Relaxed structures from a DFT study of these cases:
- B2H6 adsorbed on bare Si0.5Ge0.5(100), with buckled dimers (p(2×2))
- the reaction B2H6 → B2H5* + H* on bare Si0.5Ge0.5(100), with buckled dimers (p(2×2))

They can include metastable forms and reference structures, such as a clean host or a free molecule. Learned potentials proposed many of the starting structures, and made any amorphous part.

A slab (B2Ge28H22Si28), relaxed in r2SCAN+rVV10 with the first 32 atoms held:
80
Lattice="11.0667 0 0 0 11.0667 0 0 0 27.5" pbc="T T F"
H 3.598 0.842 6.015
H 9.121 0.841 6.006
H 4.704 1.916 6.021
H 10.257 1.954 6.036
H 0.807 3.582 6.037
H 6.372 3.599 6.017
H 1.93 4.685 6.029
H 7.483 4.721 6.046
H 9.133 6.326 6.044
H 3.584 6.371 6
H 4.724 7.488 6.036
H 10.237 7.505 6.044
H 0.831 9.102 6.049
H 6.342 9.119 6.042
H 1.928 10.234 6.017
H 7.467 10.225 6.018
Ge 2.767 0 6.959
Ge 8.3 0 6.959
Si 0 2.767 6.959
Ge 5.533 2.767 6.959
Ge 2.767 5.533 6.959
Si 8.3 5.533 6.959
Si 0 8.3 6.959
Si 5.533 8.3 6.959
Si 1.383 1.383 8.343
Ge 6.917 1.383 8.343
Si 4.15 4.15 8.343
Ge 9.683 4.15 8.343
Si 1.383 6.917 8.343
Si 6.917 6.917 8.343
Ge 4.15 9.683 8.343
Ge 9.683 9.683 8.343
Si 2.711 2.828 9.674
Si 0.042 5.52 9.699
Ge 5.544 5.518 9.725
Ge 2.772 8.255 9.739
Si 8.242 8.324 9.688
Si 5.54 11.062 9.717
Ge 0.007 0.031 9.764
Ge 8.348 2.719 9.788
Ge 4.091 1.397 10.982
Ge 9.639 6.902 10.969
Si 1.41 9.67 11.045
Si 6.947 4.135 11.06
Si 1.355 4.15 11.139
Si 9.733 1.384 11.238
Ge 4.186 6.906 11.229
Ge 6.889 9.69 11.177
Ge 5.529 2.769 12.408
Si 8.27 5.54 12.358
Ge 11.038 8.308 12.372
Si 2.755 11.049 12.352
Si 0.044 2.77 12.576
Ge 2.726 5.508 12.625
Si 5.533 8.32 12.647
Ge 8.344 11.061 12.65
Si 1.508 1.344 13.823
Ge 9.615 4.205 13.87
Si 7.025 6.902 13.859
Si 9.677 9.517 13.936
Si 4.045 9.749 13.859
Ge 6.986 1.53 14.036
Ge 4.076 4.009 14.04
Ge 1.456 7.109 14.012
Si 4.852 0.719 14.639
Si 10.402 6.31 14.642
Si 6.196 4.863 14.658
Si 0.611 10.442 14.737
Ge 8.686 7.843 15.449
Ge 3.116 2.21 15.512
Ge 7.903 3.329 15.537
Ge 2.401 8.885 15.533
H 0.142 0.31 16.342
H 8.403 11.013 16.495
H 10.009 9.895 17.19
B 10.754 10.939 17.401
B 9.025 10.75 17.472
H 9.837 0.716 17.755
H 0.454 10.726 18.278
H 8.522 10.398 18.486

A slab (B2Ge28H22Si28), relaxed in r2SCAN+rVV10 with the first 32 atoms held:
80
Lattice="11.0667 0 0 0 11.0667 0 0 0 27.5" pbc="T T F"
H 3.598 0.842 6.015
H 9.121 0.841 6.006
H 4.704 1.916 6.021
H 10.257 1.954 6.036
H 0.807 3.582 6.037
H 6.372 3.599 6.017
H 1.93 4.685 6.029
H 7.483 4.721 6.046
H 9.133 6.326 6.044
H 3.584 6.371 6
H 4.724 7.488 6.036
H 10.237 7.505 6.044
H 0.831 9.102 6.049
H 6.342 9.119 6.042
H 1.928 10.234 6.017
H 7.467 10.225 6.018
Ge 2.767 0 6.959
Ge 8.3 0 6.959
Si 0 2.767 6.959
Ge 5.533 2.767 6.959
Ge 2.767 5.533 6.959
Si 8.3 5.533 6.959
Si 0 8.3 6.959
Si 5.533 8.3 6.959
Si 1.383 1.383 8.343
Ge 6.917 1.383 8.343
Si 4.15 4.15 8.343
Ge 9.683 4.15 8.343
Si 1.383 6.917 8.343
Si 6.917 6.917 8.343
Ge 4.15 9.683 8.343
Ge 9.683 9.683 8.343
Si 2.71 2.828 9.672
Si 0.041 5.523 9.7
Ge 5.544 5.518 9.723
Ge 2.77 8.255 9.741
Si 8.243 8.324 9.687
Si 5.541 11.062 9.717
Ge 0.008 0.031 9.764
Ge 8.349 2.717 9.788
Ge 4.091 1.399 10.98
Ge 9.643 6.911 10.974
Si 1.411 9.673 11.05
Si 1.353 4.147 11.136
Si 6.951 4.139 11.057
Si 9.733 1.381 11.239
Ge 4.185 6.904 11.228
Ge 6.892 9.686 11.175
Ge 5.529 2.776 12.401
Si 8.273 5.542 12.355
Ge 11.037 8.319 12.385
Si 2.759 11.053 12.354
Si 0.044 2.766 12.576
Ge 2.721 5.504 12.622
Si 5.537 8.315 12.642
Ge 8.349 11.051 12.652
Si 1.505 1.339 13.826
Ge 9.617 4.203 13.866
Si 7.034 6.906 13.858
Si 4.044 9.735 13.853
Ge 6.972 1.516 14.017
Ge 4.069 4.004 14.037
Ge 1.445 7.098 14.01
Si 9.671 9.515 13.969
Si 4.843 0.704 14.635
Si 6.182 4.874 14.645
Si 10.389 6.308 14.652
Si 0.62 10.437 14.747
Ge 3.117 2.203 15.512
Ge 7.884 3.329 15.497
Ge 8.676 7.836 15.483
Ge 2.405 8.868 15.522
H 0.394 0.1 16.443
H 9.658 1.096 16.597
H 10.782 2.763 17.109
B 10.468 0.249 17.16
H 9.89 10.359 17.548
B 10.099 1.907 17.566
H 10.91 0.981 18.125
H 9.222 2.098 18.34

A slab (B2Ge28H22Si28), relaxed in r2SCAN+rVV10 with the first 32 atoms held:
80
Lattice="11.0667 0 0 0 11.0667 0 0 0 27.5" pbc="T T F"
H 3.598 0.842 6.015
H 9.121 0.841 6.006
H 4.704 1.916 6.021
H 10.257 1.954 6.036
H 0.807 3.582 6.037
H 6.372 3.599 6.017
H 1.93 4.685 6.029
H 7.483 4.721 6.046
H 9.133 6.326 6.044
H 3.584 6.371 6
H 4.724 7.488 6.036
H 10.237 7.505 6.044
H 0.831 9.102 6.049
H 6.342 9.119 6.042
H 1.928 10.234 6.017
H 7.467 10.225 6.018
Ge 2.767 0 6.959
Ge 8.3 0 6.959
Si 0 2.767 6.959
Ge 5.533 2.767 6.959
Ge 2.767 5.533 6.959
Si 8.3 5.533 6.959
Si 0 8.3 6.959
Si 5.533 8.3 6.959
Si 1.383 1.383 8.343
Ge 6.917 1.383 8.343
Si 4.15 4.15 8.343
Ge 9.683 4.15 8.343
Si 1.383 6.917 8.343
Si 6.917 6.917 8.343
Ge 4.15 9.683 8.343
Ge 9.683 9.683 8.343
Si 2.709 2.826 9.672
Si 0.041 5.526 9.703
Ge 5.546 5.517 9.725
Ge 2.771 8.255 9.74
Si 8.241 8.323 9.686
Si 5.54 11.062 9.718
Ge 0.007 0.037 9.761
Ge 8.349 2.717 9.787
Ge 4.106 1.415 10.983
Ge 9.653 6.929 10.977
Si 1.427 9.697 11.041
Si 1.345 4.139 11.136
Si 6.97 4.153 11.059
Si 9.726 1.374 11.241
Ge 4.179 6.895 11.228
Ge 6.883 9.678 11.175
Ge 5.555 2.783 12.401
Si 8.298 5.55 12.363
Ge 0.012 8.337 12.375
Si 2.781 11.061 12.358
Si 0.033 2.759 12.579
Ge 2.721 5.484 12.619
Si 5.538 8.294 12.644
Ge 8.344 11.033 12.65
Si 1.473 1.316 13.832
Ge 9.582 4.168 13.88
Si 7.022 6.871 13.861
Si 4.031 9.698 13.859
Ge 6.962 1.494 14.019
Ge 4.064 3.982 14.032
Ge 1.399 7.067 13.965
Si 9.635 9.485 13.982
Si 4.843 0.657 14.647
Si 6.185 4.826 14.64
Si 0.634 10.338 14.595
Si 10.399 6.222 14.783
Ge 3.117 2.172 15.495
Ge 7.873 3.281 15.536
Ge 8.645 7.814 15.506
Ge 2.357 8.833 15.481
H 10.921 5.813 16.541
H 1.006 4.107 16.728
H 2.653 5.351 16.846
B 0.204 4.936 17.33
B 1.918 4.694 17.508
H 10.421 4.361 17.92
H 1.045 5.52 18.115
H 2.284 3.92 18.327

A slab (B2Ge28H22Si28), relaxed in r2SCAN+rVV10 with the first 32 atoms held:
80
Lattice="11.0667 0 0 0 11.0667 0 0 0 27.5" pbc="T T F"
H 3.598 0.842 6.015
H 9.121 0.841 6.006
H 4.704 1.916 6.021
H 10.257 1.954 6.036
H 0.807 3.582 6.037
H 6.372 3.599 6.017
H 1.93 4.685 6.029
H 7.483 4.721 6.046
H 9.133 6.326 6.044
H 3.584 6.371 6
H 4.724 7.488 6.036
H 10.237 7.505 6.044
H 0.831 9.102 6.049
H 6.342 9.119 6.042
H 1.928 10.234 6.017
H 7.467 10.225 6.018
Ge 2.767 0 6.959
Ge 8.3 0 6.959
Si 0 2.767 6.959
Ge 5.533 2.767 6.959
Ge 2.767 5.533 6.959
Si 8.3 5.533 6.959
Si 0 8.3 6.959
Si 5.533 8.3 6.959
Si 1.383 1.383 8.343
Ge 6.917 1.383 8.343
Si 4.15 4.15 8.343
Ge 9.683 4.15 8.343
Si 1.383 6.917 8.343
Si 6.917 6.917 8.343
Ge 4.15 9.683 8.343
Ge 9.683 9.683 8.343
Si 2.709 2.826 9.67
Si 0.043 5.523 9.703
Ge 5.544 5.523 9.719
Ge 2.77 8.255 9.743
Si 8.243 8.322 9.687
Si 5.54 11.062 9.718
Ge 0.008 0.03 9.763
Ge 8.35 2.717 9.789
Ge 4.104 1.418 10.98
Si 6.963 4.159 11.048
Ge 9.653 6.923 10.976
Si 1.348 4.136 11.138
Si 1.427 9.691 11.051
Si 9.732 1.372 11.242
Ge 4.178 6.893 11.231
Ge 6.887 9.678 11.174
Ge 5.559 2.792 12.383
Si 8.291 5.549 12.357
Ge 0.001 8.325 12.39
Si 2.782 11.061 12.356
Si 0.046 2.749 12.583
Ge 2.73 5.472 12.625
Si 5.536 8.298 12.641
Ge 8.345 11.038 12.651
Si 4.029 9.711 13.839
Si 1.494 1.314 13.851
Ge 9.6 4.168 13.878
Si 7.017 6.874 13.856
Ge 6.939 1.516 13.962
Ge 4.061 3.954 14.041
Ge 1.428 7.049 14.009
Si 9.641 9.499 13.99
Si 6.177 4.825 14.626
Si 0.649 10.34 14.608
Si 10.373 6.266 14.674
Si 4.884 0.611 14.768
Ge 7.866 3.279 15.502
Ge 8.657 7.805 15.484
Ge 2.387 8.844 15.48
Ge 3.112 2.175 15.56
H 5.363 10.749 16.38
H 8.187 0.072 16.492
H 6.578 1.128 17.26
B 5.848 0.069 17.446
B 7.576 0.272 17.49
H 6.783 10.283 17.728
H 5.105 0.229 18.354
H 8.089 0.581 18.515

A slab (B2Ge28H22Si28), relaxed in r2SCAN+rVV10 with the first 32 atoms held:
80
Lattice="11.0667 0 0 0 11.0667 0 0 0 27.5" pbc="T T F"
H 3.598 0.842 6.015
H 9.121 0.841 6.006
H 4.704 1.916 6.021
H 10.257 1.954 6.036
H 0.807 3.582 6.037
H 6.372 3.599 6.017
H 1.93 4.685 6.029
H 7.483 4.721 6.046
H 9.133 6.326 6.044
H 3.584 6.371 6
H 4.724 7.488 6.036
H 10.237 7.505 6.044
H 0.831 9.102 6.049
H 6.342 9.119 6.042
H 1.928 10.234 6.017
H 7.467 10.225 6.018
Ge 2.767 0 6.959
Ge 8.3 0 6.959
Si 0 2.767 6.959
Ge 5.533 2.767 6.959
Ge 2.767 5.533 6.959
Si 8.3 5.533 6.959
Si 0 8.3 6.959
Si 5.533 8.3 6.959
Si 1.383 1.383 8.343
Ge 6.917 1.383 8.343
Si 4.15 4.15 8.343
Ge 9.683 4.15 8.343
Si 1.383 6.917 8.343
Si 6.917 6.917 8.343
Ge 4.15 9.683 8.343
Ge 9.683 9.683 8.343
Si 2.711 2.828 9.673
Si 0.042 5.526 9.702
Ge 5.544 5.517 9.724
Ge 2.771 8.257 9.741
Si 8.243 8.324 9.688
Si 5.54 11.055 9.713
Ge 0.008 0.031 9.765
Ge 8.35 2.718 9.787
Ge 4.087 1.386 10.973
Ge 9.634 6.904 10.976
Si 6.945 4.129 11.056
Si 1.356 4.153 11.138
Si 1.408 9.671 11.054
Si 9.737 1.385 11.239
Ge 4.188 6.909 11.227
Ge 6.892 9.688 11.177
Ge 5.525 2.747 12.385
Si 8.262 5.539 12.355
Ge 11.043 8.311 12.392
Si 2.755 11.05 12.362
Si 0.039 2.783 12.576
Ge 2.733 5.506 12.623
Si 5.544 8.311 12.646
Ge 8.344 11.064 12.648
Si 1.496 1.363 13.841
Ge 9.605 4.21 13.872
Si 7.044 6.899 13.852
Si 4.06 9.744 13.852
Ge 6.998 1.547 14.027
Ge 4.119 3.99 13.972
Ge 1.452 7.087 14.024
Si 9.653 9.533 13.981
Si 4.875 0.714 14.623
Si 0.652 10.396 14.607
Si 10.386 6.313 14.655
Si 6.177 4.925 14.795
Ge 3.152 2.219 15.489
Ge 8.67 7.843 15.476
Ge 2.384 8.906 15.488
Ge 7.927 3.312 15.569
H 5.934 5.558 16.513
H 4.095 6.539 16.562
H 4.144 4.504 16.86
B 4.771 5.641 16.937
B 4.368 4.479 18.17
H 4.944 5.683 18.231
H 5.175 3.648 18.426
H 3.313 4.564 18.706

A slab (B2Ge28H22Si28), relaxed in r2SCAN+rVV10 with the first 32 atoms held:
80
Lattice="11.0667 0 0 0 11.0667 0 0 0 27.5" pbc="T T F"
H 3.598 0.842 6.015
H 9.121 0.841 6.006
H 4.704 1.916 6.021
H 10.257 1.954 6.036
H 0.807 3.582 6.037
H 6.372 3.599 6.017
H 1.93 4.685 6.029
H 7.483 4.721 6.046
H 9.133 6.326 6.044
H 3.584 6.371 6
H 4.724 7.488 6.036
H 10.237 7.505 6.044
H 0.831 9.102 6.049
H 6.342 9.119 6.042
H 1.928 10.234 6.017
H 7.467 10.225 6.018
Ge 2.767 0 6.959
Ge 8.3 0 6.959
Si 0 2.767 6.959
Ge 5.533 2.767 6.959
Ge 2.767 5.533 6.959
Si 8.3 5.533 6.959
Si 0 8.3 6.959
Si 5.533 8.3 6.959
Si 1.383 1.383 8.343
Ge 6.917 1.383 8.343
Si 4.15 4.15 8.343
Ge 9.683 4.15 8.343
Si 1.383 6.917 8.343
Si 6.917 6.917 8.343
Ge 4.15 9.683 8.343
Ge 9.683 9.683 8.343
Si 2.71 2.826 9.672
Si 0.043 5.524 9.701
Ge 5.545 5.521 9.721
Ge 2.771 8.255 9.741
Si 8.241 8.324 9.687
Si 5.538 11.064 9.718
Ge 0.008 0.031 9.765
Ge 8.348 2.717 9.787
Ge 4.105 1.418 10.985
Ge 9.653 6.923 10.972
Si 1.348 4.139 11.137
Si 6.963 4.154 11.051
Si 1.431 9.692 11.05
Si 9.728 1.374 11.239
Ge 4.18 6.896 11.229
Ge 6.883 9.68 11.175
Ge 5.561 2.787 12.395
Si 8.293 5.549 12.353
Ge 0.002 8.325 12.383
Si 2.783 11.061 12.364
Si 0.04 2.755 12.577
Ge 2.732 5.475 12.621
Si 5.534 8.301 12.644
Ge 8.335 11.046 12.649
Si 1.486 1.326 13.842
Si 7.017 6.871 13.848
Ge 9.59 4.161 13.878
Si 4.032 9.712 13.855
Ge 6.94 1.512 13.991
Ge 4.065 3.965 14.04
Ge 1.428 7.051 14.003
Si 9.64 9.507 13.975
Si 6.182 4.826 14.636
Si 0.641 10.354 14.595
Si 10.38 6.254 14.664
Si 4.867 0.622 14.766
Ge 3.1 2.19 15.547
Ge 7.869 3.28 15.531
Ge 8.668 7.798 15.454
Ge 2.365 8.854 15.477
H 5.506 8.251 16.281
H 5.297 0.054 16.527
H 6.78 9.754 16.922
B 5.955 8.758 17.256
B 5.831 10.481 17.432
H 5 9.559 17.774
H 6.433 8.142 18.15
H 6.222 0.043 18.356

A slab (B2Ge28H22Si28), relaxed in r2SCAN+rVV10 with the first 32 atoms held:
80
Lattice="11.0667 0 0 0 11.0667 0 0 0 27.5" pbc="T T F"
H 3.598 0.842 6.015
H 9.121 0.841 6.005
H 4.704 1.916 6.021
H 10.257 1.954 6.036
H 0.807 3.582 6.037
H 6.372 3.599 6.017
H 1.93 4.685 6.029
H 7.483 4.721 6.046
H 9.133 6.326 6.044
H 3.584 6.371 6
H 4.724 7.489 6.036
H 10.237 7.505 6.044
H 0.831 9.102 6.049
H 6.342 9.119 6.042
H 1.928 10.234 6.017
H 7.467 10.225 6.018
Ge 2.767 0 6.959
Ge 8.3 0 6.959
Si 0 2.767 6.959
Ge 5.533 2.767 6.959
Ge 2.767 5.533 6.959
Si 8.3 5.533 6.959
Si 0 8.3 6.959
Si 5.533 8.3 6.959
Si 1.383 1.383 8.343
Ge 6.917 1.383 8.343
Si 4.15 4.15 8.343
Ge 9.683 4.15 8.343
Si 1.383 6.917 8.343
Si 6.917 6.917 8.343
Ge 4.15 9.683 8.343
Ge 9.683 9.683 8.343
Si 2.711 2.827 9.672
Si 0.042 5.525 9.702
Ge 5.543 5.517 9.723
Ge 2.771 8.256 9.741
Si 8.243 8.323 9.685
Si 5.54 11.061 9.718
Ge 0.008 0.034 9.762
Ge 8.349 2.717 9.787
Ge 4.1 1.409 10.981
Ge 9.65 6.924 10.976
Si 1.421 9.687 11.046
Si 1.35 4.142 11.136
Si 6.96 4.148 11.055
Si 9.73 1.375 11.239
Ge 4.181 6.899 11.229
Ge 6.888 9.681 11.175
Ge 5.551 2.772 12.399
Si 8.287 5.546 12.353
Ge 0.008 8.322 12.383
Si 2.773 11.058 12.358
Si 0.038 2.761 12.575
Ge 2.725 5.489 12.622
Si 5.544 8.297 12.643
Ge 8.352 11.036 12.651
Si 1.483 1.329 13.836
Ge 9.585 4.179 13.854
Si 7.035 6.883 13.864
Si 4.041 9.709 13.852
Ge 6.977 1.502 14.024
Ge 4.081 3.992 14.028
Ge 1.41 7.07 13.985
Si 9.65 9.491 13.983
Si 4.856 0.667 14.644
Si 6.203 4.838 14.64
Si 0.649 10.353 14.599
Si 10.407 6.214 14.799
Ge 3.131 2.183 15.49
Ge 7.897 3.296 15.528
Ge 8.658 7.824 15.512
Ge 2.375 8.852 15.485
H 10.63 5.495 16.511
H 1.366 4.487 16.591
H 0.267 2.84 17.203
B 0.592 5.354 17.178
H 1.195 6.314 17.517
B 0.974 3.704 17.603
H 0.2 4.644 18.182
H 1.892 3.527 18.332
